Relaxed structures: P21/c Ba3As14(010) on Cmc21 ZrGeTe4(010)

2 cells of Ba3As14(010) on 3 of ZrGeTe4(010), with [001] along [10-1]; the film is strained by −0.5% and −3.6% in the plane and +2.0% along its normal. The learned potential PET-MAD placed the film on the substrate, for up to three pairs of terminations. DFT then relaxed up to 6 Å on each side of the interface, with the rest of the substrate held and the rest of the film rigid, and the same atoms of each slab alone.

The interface (112 As, 24 Ba, 18 Ge, 72 Te and 18 Zr atoms), relaxed in r2SCAN+rVV10:
244
Lattice="3.9951 11.0912 0 -11.9854 0 0 0 0 67.2" pbc="T T F"
Te -7.984 10.726 6.625
Te -3.989 10.726 6.625
Te 0.006 10.726 6.625
Te -7.988 2.08 7.862
Te -3.993 2.08 7.862
Te 0.002 2.08 7.862
Te -5.997 8.044 8.219
Te -2.002 8.044 8.219
Te 1.993 8.044 8.219
Zr -9.986 0.023 8.745
Zr -5.991 0.023 8.745
Zr -1.996 0.023 8.745
Te -9.989 4.697 9.865
Te -5.994 4.697 9.865
Te -1.999 4.697 9.865
Ge -7.992 7.691 9.981
Ge -3.997 7.691 9.981
Ge -0.002 7.691 9.981
Ge -9.988 2.131 10.664
Ge -5.993 2.131 10.664
Ge -1.998 2.131 10.664
Te -7.987 10.258 10.783
Te -3.992 10.258 10.783
Te 0.003 10.258 10.783
Zr -7.99 5.552 11.89
Zr -3.995 5.552 11.89
Zr 0 5.552 11.89
Te -7.99 2.52 12.408
Te -3.995 2.52 12.408
Te 0 2.52 12.408
Te -5.993 7.613 12.741
Te -1.998 7.613 12.741
Te 1.998 7.613 12.741
Te -9.988 5.219 14.074
Te -5.993 5.219 14.074
Te -1.998 5.219 14.074
Te -5.993 10.764 14.667
Te -1.998 10.764 14.667
Te 1.998 10.764 14.667
Te -9.988 2.068 16
Te -5.993 2.068 16
Te -1.998 2.068 16
Te -7.99 8.065 16.332
Te -3.995 8.065 16.332
Te 0 8.065 16.332
Zr -7.99 0.006 16.851
Zr -3.995 0.006 16.851
Zr 0 0.006 16.851
Te -7.99 4.695 17.984
Te -3.995 4.695 17.984
Te 0 4.695 17.984
Ge -5.993 7.665 18.083
Ge -1.998 7.665 18.083
Ge 1.998 7.665 18.083
Ge -7.99 2.119 18.785
Ge -3.995 2.119 18.785
Ge 0 2.119 18.785
Te -5.993 10.241 18.884
Te -1.998 10.241 18.884
Te 1.998 10.241 18.884
Zr -5.993 5.552 20.018
Zr -1.998 5.552 20.018
Zr 1.998 5.552 20.018
Te -9.988 2.52 20.536
Te -5.993 2.52 20.536
Te -1.998 2.52 20.536
Te -7.99 7.613 20.868
Te -3.995 7.613 20.868
Te 0 7.613 20.868
Te -7.99 5.219 22.202
Te -3.995 5.219 22.202
Te 0 5.219 22.202
Te -7.99 10.764 22.794
Te -3.995 10.764 22.794
Te 0 10.764 22.794
Te -7.99 2.068 24.128
Te -3.995 2.068 24.128
Te 0 2.068 24.128
Te -5.993 8.065 24.46
Te -1.998 8.065 24.46
Te 1.998 8.065 24.46
Zr -9.983 0.002 24.97
Zr -5.997 0.005 24.975
Zr -2.003 0.003 24.974
Te -9.972 4.694 26.101
Te -6.016 4.697 26.116
Te -1.971 4.691 26.078
Ge -8.002 7.678 26.228
Ge -3.998 7.676 26.18
Ge 0.02 7.671 26.214
Ge -9.987 2.122 26.919
Ge -6.015 2.124 26.932
Ge -2.003 2.122 26.884
Te -3.995 10.24 27.013
Te -0.01 10.25 26.998
Te -7.974 10.257 26.995
Zr -3.972 5.55 28.072
Zr 0.04 5.556 28.136
Zr -8.023 5.565 28.16
Te -0.033 2.509 28.645
Te -8.007 2.509 28.702
Te -3.986 2.502 28.664
Te 2.016 7.7 28.805
Te -1.959 7.594 28.882
Te -5.955 7.613 29.037
Te -5.944 5.154 30.252
Te -2.03 5.242 30.303
Te -10.026 5.293 30.362
As -10.489 2.809 31.822
As -2.856 8.983 31.86
As -0.677 8.129 32.526
As -8.323 2.439 32.849
As 0.364 10.254 33.108
As -7.66 4.72 33.294
As 0.47 4.337 33.4
Ba -4.297 6.511 33.373
Ba -0.377 0.919 33.793
As -3.47 10.157 33.82
As -9.585 5.485 34.435
As -1.297 11.015 34.623
As -1.318 7.099 34.708
As -9.325 1.63 34.964
As -10.588 3.577 35.635
As -6.346 8.166 35.726
As -2.388 2.696 35.754
Ba -6.441 2.981 35.845
Ba 1.393 8.556 35.785
As -2.332 9.011 35.763
As -7.599 10.037 36.538
As -3.611 4.583 36.564
As -3.209 0.657 36.853
As -7.218 6.166 36.862
As -1.138 1.793 37.741
As -5.141 7.313 37.751
Ba -0.636 5.48 37.861
Ba -4.599 10.996 37.856
As -4.984 1.316 38.301
As -8.979 6.862 38.301
As -4.219 3.589 38.744
As -8.214 9.135 38.744
As -8.006 3.066 38.83
As -0.015 8.611 38.83
As -2.019 3.069 39.585
As -6.014 8.615 39.585
As -10.208 3.592 39.665
As -2.218 9.137 39.665
As -10.978 1.321 40.116
As -2.988 6.866 40.116
Ba -6.655 5.505 40.52
Ba 1.335 11.05 40.52
As -7.156 1.763 40.678
As 0.834 7.309 40.678
As -9.215 0.623 41.566
As -1.225 6.169 41.566
As -9.552 4.512 41.851
As -1.562 10.057 41.851
As -8.345 2.622 42.713
Ba -0.436 3.045 42.694
As -4.551 3.473 42.687
As -0.355 8.168 42.713
Ba -4.431 8.591 42.694
As -8.546 9.018 42.687
As -3.319 1.587 43.532
As -7.314 7.132 43.532
As -3.671 5.476 43.833
As -7.666 11.021 43.833
As -5.712 4.321 44.736
As 2.279 9.867 44.736
Ba -6.209 0.597 44.876
Ba 1.781 6.143 44.876
As -1.896 4.78 45.269
As -5.891 10.326 45.269
As -2.653 2.505 45.709
As -6.648 8.05 45.709
As -10.852 3.028 45.797
As -2.862 8.573 45.797
As -4.845 3.019 46.577
As -8.84 8.564 46.577
As -8.654 2.507 46.653
As -0.664 8.052 46.653
As -7.884 4.776 47.101
As 0.106 10.321 47.101
Ba -0.219 0.595 47.491
Ba -4.214 6.14 47.491
As 0.279 4.329 47.646
As -3.716 9.874 47.646
As -9.659 5.476 48.538
As -1.669 11.022 48.538
As -9.318 1.587 48.833
As -1.327 7.132 48.833
As -2.352 2.621 49.659
Ba -6.432 3.042 49.676
As -10.536 3.475 49.689
As -6.347 8.166 49.659
Ba 1.558 8.588 49.676
As -2.546 9.021 49.689
As -3.562 4.513 50.519
As -7.557 10.058 50.519
As -3.227 0.624 50.8
As -7.222 6.17 50.8
As -1.166 1.764 51.693
As -5.161 7.309 51.693
Ba -0.674 5.509 51.848
Ba -4.669 11.055 51.848
As -4.984 1.316 52.259
As -8.979 6.862 52.259
As -4.219 3.589 52.702
As -8.214 9.135 52.702
As -8.006 3.066 52.788
As -0.015 8.611 52.788
As -2.019 3.069 53.543
As -6.014 8.615 53.543
As -10.208 3.592 53.623
As -2.218 9.137 53.623
As -10.978 1.321 54.074
As -2.988 6.866 54.074
Ba -6.655 5.505 54.477
Ba 1.335 11.05 54.477
As -7.135 1.777 54.632
As 0.855 7.323 54.632
As -9.206 0.624 55.508
As -1.215 6.169 55.508
As -9.602 4.545 55.8
As -1.612 10.091 55.8
Ba -0.472 2.996 56.524
Ba -4.467 8.542 56.524
As -8.374 2.682 56.619
As -0.383 8.228 56.619
As -4.455 3.644 56.774
As -8.45 9.19 56.774
As -3.271 1.669 57.461
As -7.266 7.214 57.461
As -3.418 5.522 58.046
As -7.413 11.068 58.046
Ba -6.257 1.057 58.546
Ba 1.733 6.602 58.546
As -5.427 4.456 59.012
As 2.564 10.002 59.012
As -1.553 4.625 59.214
As -5.548 10.171 59.214
As -2.467 2.41 59.672
As -6.462 7.955 59.672
As -4.634 2.954 60.638
As -8.629 8.5 60.638

The strained slab of P21/c Ba3As14(010) alone (112 As and 24 Ba atoms), relaxed in r2SCAN+rVV10:
136
Lattice="3.9951 11.0912 0 -11.9854 0 0 0 0 43.2" pbc="T T F"
As -10.579 2.966 7.126
As -2.59 8.512 7.126
As -8.431 2.396 8.072
As -0.442 7.941 8.072
As -7.543 4.621 8.498
As 0.446 10.166 8.498
As 0.592 4.449 8.77
As -3.404 9.995 8.771
Ba -0.253 1.075 9.2
Ba -4.249 6.62 9.199
As -9.375 5.488 9.73
As -1.386 11.034 9.731
As -9.242 1.624 10.298
As -1.252 7.169 10.298
As -10.4 3.607 11.02
As -2.411 9.152 11.02
As -2.384 2.695 11.168
Ba -6.462 2.997 11.189
As -6.379 8.24 11.169
Ba 1.528 8.543 11.189
As -3.596 4.568 12.001
As -7.591 10.114 12
As -3.234 0.655 12.243
As -7.229 6.201 12.244
As -1.154 1.781 13.157
As -5.148 7.326 13.157
Ba -0.593 5.47 13.263
Ba -4.589 11.015 13.263
As -4.985 1.315 13.713
As -8.98 6.861 13.713
As -8.007 3.065 14.242
As -4.22 3.589 14.156
As -0.016 8.611 14.242
As -8.215 9.134 14.156
As -2.02 3.068 14.997
As -6.015 8.614 14.997
As -10.209 3.591 15.077
As -2.219 9.137 15.077
As -10.979 1.32 15.528
As -2.989 6.865 15.528
Ba -6.656 5.504 15.932
Ba 1.334 11.05 15.932
As -7.157 1.762 16.09
As 0.833 7.308 16.09
As -9.216 0.623 16.978
As -1.226 6.168 16.978
As -9.553 4.511 17.263
As -1.563 10.057 17.263
As -8.346 2.621 18.125
Ba -0.437 3.045 18.107
As -4.551 3.472 18.099
As -0.355 8.167 18.125
Ba -4.432 8.59 18.107
As -8.547 9.017 18.099
As -3.32 1.586 18.945
As -7.315 7.132 18.945
As -3.672 5.475 19.245
As -7.667 11.021 19.245
As -5.713 4.321 20.148
As 2.278 9.866 20.148
Ba -6.21 0.597 20.288
Ba 1.78 6.142 20.288
As -1.897 4.78 20.681
As -5.892 10.325 20.681
As -2.654 2.504 21.121
As -6.649 8.05 21.121
As -10.853 3.027 21.209
As -2.863 8.573 21.209
As -4.846 3.018 21.989
As -8.841 8.563 21.989
As -8.655 2.506 22.065
As -0.665 8.052 22.065
As -7.885 4.775 22.513
As 0.105 10.32 22.513
Ba -0.219 0.594 22.903
Ba -4.215 6.139 22.903
As 0.279 4.328 23.058
As -3.717 9.873 23.058
As -9.66 5.476 23.95
As -1.67 11.021 23.95
As -9.319 1.586 24.245
As -1.328 7.131 24.245
As -2.353 2.62 25.071
Ba -6.433 3.042 25.089
As -10.537 3.474 25.101
As -6.348 8.166 25.071
Ba 1.557 8.587 25.089
As -2.547 9.02 25.101
As -3.563 4.512 25.931
As -7.558 10.058 25.931
As -3.228 0.624 26.212
As -7.223 6.169 26.212
As -1.167 1.763 27.105
As -5.162 7.308 27.105
Ba -0.675 5.508 27.26
Ba -4.67 11.054 27.26
As -4.985 1.315 27.671
As -8.98 6.861 27.671
As -4.22 3.589 28.114
As -8.215 9.134 28.114
As -8.007 3.065 28.2
As -0.016 8.611 28.2
As -2.02 3.068 28.955
As -10.209 3.591 29.035
As -6.015 8.614 28.955
As -2.219 9.137 29.035
As -10.979 1.32 29.486
As -2.989 6.865 29.486
Ba -6.656 5.504 29.889
Ba 1.334 11.05 29.889
As -7.136 1.777 30.044
As 0.854 7.322 30.044
As -9.207 0.623 30.92
As -1.216 6.169 30.92
As -9.603 4.545 31.212
As -1.613 10.09 31.212
Ba -0.473 2.995 31.936
Ba -4.468 8.541 31.936
As -8.375 2.682 32.031
As -0.384 8.227 32.031
As -4.456 3.643 32.186
As -8.451 9.189 32.186
As -3.272 1.668 32.873
As -7.267 7.213 32.873
As -3.419 5.522 33.458
As -7.414 11.067 33.458
Ba -6.258 1.056 33.958
Ba 1.732 6.602 33.958
As -5.428 4.455 34.425
As 2.563 10.001 34.425
As -1.554 4.625 34.626
As -5.549 10.17 34.626
As -2.468 2.409 35.084
As -6.463 7.955 35.084
As -4.635 2.954 36.05
As -8.63 8.499 36.05
